Relaxed structures from a DFT study of N on C's site next to a vacancy of Si in SiC (P63mc); 4H polytype, on the hexagonal site of C and the quasi-cubic site of Si

They can include metastable forms, forms that only their symmetry keeps from distorting, and reference structures, such as a clean host or a free molecule. Many lattices were held, and may come from another functional. Learned potentials proposed many of the starting structures, and made any amorphous part.

A supercell with the defect (79 C, 1 N and 79 Si atoms, net moment 3 μB), relaxed in HSE06:
159
Lattice="-6.1558 10.6622 0 7.6948 -2.6655 -10.0772 -12.3116 -5.3311 0" pbc="T T T"
Si 0.008 -5.318 -10.068
Si -6.179 -0.009 -10.067
Si -3.061 -0.001 -10.068
Si -7.712 2.648 -10.068
C -6.153 -5.33 -8.188
C -3.076 -5.33 -8.187
C -7.695 -2.669 -8.186
C -4.615 -2.664 -8.186
C -1.537 -2.664 -8.186
C 1.539 -2.669 -8.195
C 4.618 -2.663 -8.189
C -9.236 -0.001 -8.19
C -6.162 -0.005 -8.183
C -3.074 -0.001 -8.184
C -0.001 0.002 -8.194
C 3.08 -0.002 -8.189
C -10.775 2.667 -8.187
C -7.702 2.662 -8.184
C -1.55 2.678 -8.217
C 1.54 2.666 -8.191
C -6.155 5.335 -8.184
C -3.073 5.316 -8.217
C 0.001 5.332 -8.19
C -4.622 2.663 -7.959
Si -4.617 -6.217 -7.556
Si -6.154 -3.555 -7.555
Si -3.077 -3.553 -7.557
Si -0.001 -3.552 -7.557
Si -7.7 -0.893 -7.557
Si -4.617 -0.888 -7.556
Si -1.537 -0.89 -7.557
Si 1.539 -0.89 -7.565
Si 4.62 -0.886 -7.556
Si -9.24 1.774 -7.557
Si -6.179 1.763 -7.55
Si -3.063 1.769 -7.558
Si -0.004 1.782 -7.573
Si 3.076 1.775 -7.559
Si -7.695 4.441 -7.556
Si -1.538 4.443 -7.562
Si 1.537 4.442 -7.559
Si -4.616 4.459 -7.557
Si -3.077 7.102 -7.575
Si -0.001 7.108 -7.56
C -7.689 -6.216 -5.656
C -9.235 -3.555 -5.666
C -6.154 -3.555 -5.657
C -3.078 -3.554 -5.66
C -10.774 -0.889 -5.664
C -7.697 -0.889 -5.665
C -4.617 -0.889 -5.658
C -1.538 -0.89 -5.663
C 1.537 -0.891 -5.671
C -12.312 1.777 -5.666
C -9.235 1.775 -5.665
C -3.067 1.773 -5.652
C -0.002 1.78 -5.673
C -10.773 4.445 -5.657
C -7.696 4.443 -5.658
C -1.54 4.443 -5.666
C -4.616 4.454 -5.653
C -6.158 7.109 -5.663
C -3.079 7.104 -5.678
C -6.166 1.771 -5.647
Si -6.149 -5.327 -5.02
Si -7.696 -2.663 -5.045
Si -4.615 -2.667 -5.033
Si -1.538 -2.664 -5.038
Si -9.234 0 -5.04
Si -6.158 -0.003 -5.035
Si -3.074 -0.001 -5.036
Si 0.001 0.002 -5.045
Si 3.076 -0.001 -5.046
Si -10.771 2.664 -5.045
Si -7.699 2.666 -5.035
Si -4.615 2.667 -5.048
Si -1.534 2.668 -5.037
Si 1.539 2.666 -5.043
Si -9.234 5.334 -5.033
Si -6.156 5.335 -5.036
Si -3.075 5.334 -5.038
Si 0.001 5.333 -5.041
Si -4.616 7.996 -5.046
Si -1.541 7.995 -5.049
C -9.237 -5.336 -3.164
C -10.77 -2.666 -3.151
C -7.693 -2.661 -3.164
C -9.232 0 -3.152
C 0.002 0.001 -3.154
C -13.856 2.663 -3.165
C -10.766 2.663 -3.164
C -4.615 2.665 -3.153
C -4.615 7.995 -3.154
C -4.614 -2.668 -3.139
C -12.309 0.002 -3.149
C -6.155 -0.003 -3.146
C -3.075 0 -3.149
C -7.695 2.666 -3.146
C -1.534 2.668 -3.148
C -12.293 5.34 -3.098
C -9.234 5.334 -3.139
C -6.154 5.331 -3.149
C -3.074 5.331 -3.15
C -7.693 7.997 -3.149
Si -10.769 -4.444 -2.522
Si -7.702 -4.436 -2.533
Si -12.307 -1.775 -2.519
Si -9.229 -1.777 -2.522
Si -6.155 -1.781 -2.526
Si -3.072 -1.773 -2.516
Si -13.848 0.891 -2.52
Si -10.768 0.891 -2.522
Si -7.694 0.888 -2.521
Si -4.614 0.889 -2.522
Si -1.535 0.891 -2.521
Si -12.309 3.542 -2.533
Si -15.387 3.554 -2.527
Si -9.236 3.555 -2.525
Si -6.152 3.554 -2.522
Si -3.075 3.554 -2.522
Si -10.749 6.233 -2.474
Si -7.688 6.222 -2.516
Si -4.613 6.219 -2.522
Si -6.152 8.887 -2.524
C -12.315 3.331 -0.698
C -14.043 6.325 -0.697
N -10.568 6.337 -0.705
C -10.784 -4.444 -0.624
C -12.306 -1.774 -0.622
C -9.231 -1.766 -0.624
C -6.136 -1.802 -0.63
C -13.856 0.877 -0.622
C -10.76 0.883 -0.623
C -7.69 0.89 -0.625
C -4.614 0.887 -0.625
C -1.536 0.894 -0.625
C -15.394 3.549 -0.626
C -3.077 3.55 -0.624
C -9.244 3.582 -0.629
C -6.152 3.555 -0.625
C -7.676 6.221 -0.622
C -4.611 6.218 -0.625
C -9.222 8.9 -0.621
C -6.152 8.888 -0.626
Si -13.847 -2.663 -0.003
Si -10.768 -2.666 -0.002
Si -12.307 0.002 -0.002
Si -9.227 0.002 0
Si -6.148 -0.008 -0.007
Si -3.073 0.005 -0.003
Si -0.006 0 -0.002
Si -7.696 2.675 -0.006
Si -4.617 2.662 -0.003
Si -6.149 5.331 -0.004
Si -3.08 5.323 -0.001
Si -9.243 5.366 -0.03
Si -10.746 7.969 -0.03
Si -7.688 7.999 -0.005
Si -4.62 7.992 -0.004

A supercell with the defect (79 C, 1 N and 79 Si atoms, net moment 1 μB), relaxed in HSE06:
159
Lattice="-6.1558 10.6622 0 7.6948 -2.6655 -10.0772 -12.3116 -5.3311 0" pbc="T T T"
Si 0.002 -5.332 -10.075
Si -3.077 0.001 -10.075
Si -4.576 2.688 -10.069
Si -1.579 2.688 -10.069
Si -3.077 5.28 -10.069
Si 0 5.329 -10.073
C -6.157 -5.333 -8.195
C -3.076 -5.331 -8.194
C -7.696 -2.664 -8.193
C -4.617 -2.665 -8.194
C -1.537 -2.665 -8.19
C 1.54 -2.667 -8.188
C 4.616 -2.671 -8.193
C -9.233 0.001 -8.188
C -6.156 0.003 -8.192
C -3.076 0.001 -8.188
C -0.001 0.001 -8.188
C 3.075 0.001 -8.194
C -10.771 2.665 -8.191
C -7.692 2.665 -8.192
C -4.621 2.664 -8.178
C -1.535 2.664 -8.178
C 1.537 2.667 -8.188
C -6.153 5.332 -8.188
C -3.077 5.335 -8.179
C 0.001 5.331 -8.184
Si -4.617 -6.22 -7.567
Si -6.159 -3.554 -7.57
Si -3.077 -3.554 -7.568
Si 0 -3.555 -7.558
Si -7.694 -0.888 -7.561
Si -4.618 -0.885 -7.567
Si -1.54 -0.889 -7.558
Si 1.537 -0.889 -7.561
Si 4.612 -0.892 -7.57
Si -9.233 1.778 -7.56
Si -6.156 1.777 -7.554
Si -3.079 1.778 -7.551
Si -0.001 1.777 -7.554
Si 3.076 1.777 -7.562
Si -7.691 4.441 -7.566
Si -4.616 4.442 -7.55
Si -1.54 4.442 -7.551
Si 1.539 4.443 -7.557
Si -3.078 7.107 -7.554
Si 0 7.108 -7.558
C -7.704 -6.224 -5.681
C -9.235 -3.554 -5.666
C -6.16 -3.553 -5.678
C -3.077 -3.553 -5.676
C -10.773 -0.888 -5.662
C -7.696 -0.889 -5.665
C -4.619 -0.882 -5.677
C -1.54 -0.89 -5.662
C 1.537 -0.889 -5.664
C -12.312 1.778 -5.662
C -9.235 1.779 -5.664
C -6.159 1.775 -5.658
C -3.079 1.775 -5.656
C 0 1.776 -5.659
C -10.773 4.443 -5.674
C -7.688 4.438 -5.677
C -4.617 4.442 -5.656
C -1.539 4.443 -5.657
C -6.156 7.108 -5.662
C -3.078 7.108 -5.659
Si -6.155 -5.327 -5.068
Si -4.618 -2.673 -5.071
Si -9.236 5.336 -5.066
Si -7.695 -2.665 -5.044
Si -1.539 -2.666 -5.042
Si -12.311 0.002 -5.039
Si -9.234 0.002 -5.041
Si -6.156 -0.003 -5.04
Si -3.079 -0.003 -5.038
Si 0 0 -5.039
Si 3.078 0.001 -5.042
Si -13.85 2.669 -5.039
Si -10.773 2.67 -5.042
Si -7.696 2.668 -5.039
Si -4.618 2.665 -5.036
Si -1.539 2.665 -5.037
Si 1.539 2.666 -5.04
Si -6.156 5.332 -5.037
Si -3.077 5.332 -5.036
Si -4.616 7.998 -5.039
C -7.702 -2.664 -3.152
C -4.617 -2.491 -3.231
C -9.236 0 -3.15
C -10.773 2.664 -3.151
C -12.487 5.239 -3.233
C -9.061 5.242 -3.23
C -7.688 7.998 -3.151
C -9.247 -5.329 -3.15
C -10.775 -2.665 -3.15
C -12.31 -0.001 -3.149
C -6.159 0 -3.148
C -3.075 -0.001 -3.147
C -0.003 -0.001 -3.149
C -13.852 2.659 -3.147
C -7.692 2.66 -3.148
C -4.618 2.662 -3.146
C -1.539 2.665 -3.148
C -6.141 5.333 -3.146
C -3.074 5.329 -3.147
C -4.614 7.997 -3.149
Si -10.777 -4.441 -2.521
Si -7.702 -4.429 -2.516
Si -12.312 -1.777 -2.522
Si -9.237 -1.775 -2.522
Si -6.169 -1.792 -2.512
Si -3.063 -1.789 -2.513
Si -13.849 0.886 -2.52
Si -10.772 0.888 -2.521
Si -7.698 0.886 -2.518
Si -4.616 0.883 -2.519
Si -1.537 0.888 -2.52
Si -15.386 3.557 -2.522
Si -12.301 3.55 -2.514
Si -9.246 3.55 -2.511
Si -6.156 3.556 -2.52
Si -3.078 3.552 -2.52
Si -7.685 6.232 -2.513
Si -4.609 6.221 -2.519
Si -6.151 8.886 -2.52
C -10.762 -4.443 -0.625
C -12.312 -1.779 -0.626
C -9.23 -1.777 -0.625
C -6.142 -1.805 -0.621
C -13.847 0.897 -0.624
C -10.771 0.89 -0.624
C -7.693 0.888 -0.622
C -4.616 0.883 -0.624
C -1.54 0.878 -0.624
C -15.384 3.557 -0.626
C -12.291 3.58 -0.62
C -9.25 3.577 -0.62
C -6.159 3.556 -0.624
C -3.078 3.555 -0.625
C -13.818 6.224 -0.621
C -7.723 6.223 -0.619
C -4.624 6.221 -0.623
C -9.245 8.853 -0.621
C -6.154 8.884 -0.623
N -10.771 6.218 -0.404
Si -10.771 -2.667 -0.005
Si -12.312 -0.001 -0.005
Si -9.233 0 -0.002
Si -6.15 -0.011 -0.001
Si -3.084 -0.017 -0.004
Si -16.926 2.666 -0.002
Si -13.843 2.678 -0.004
Si -7.701 2.674 -0.001
Si -4.62 2.664 -0.005
Si -1.542 2.66 -0.006
Si -15.374 5.33 -0.003
Si -6.17 5.331 -0.001
Si -3.081 5.334 -0.004
Si -6.151 10.659 -0.003
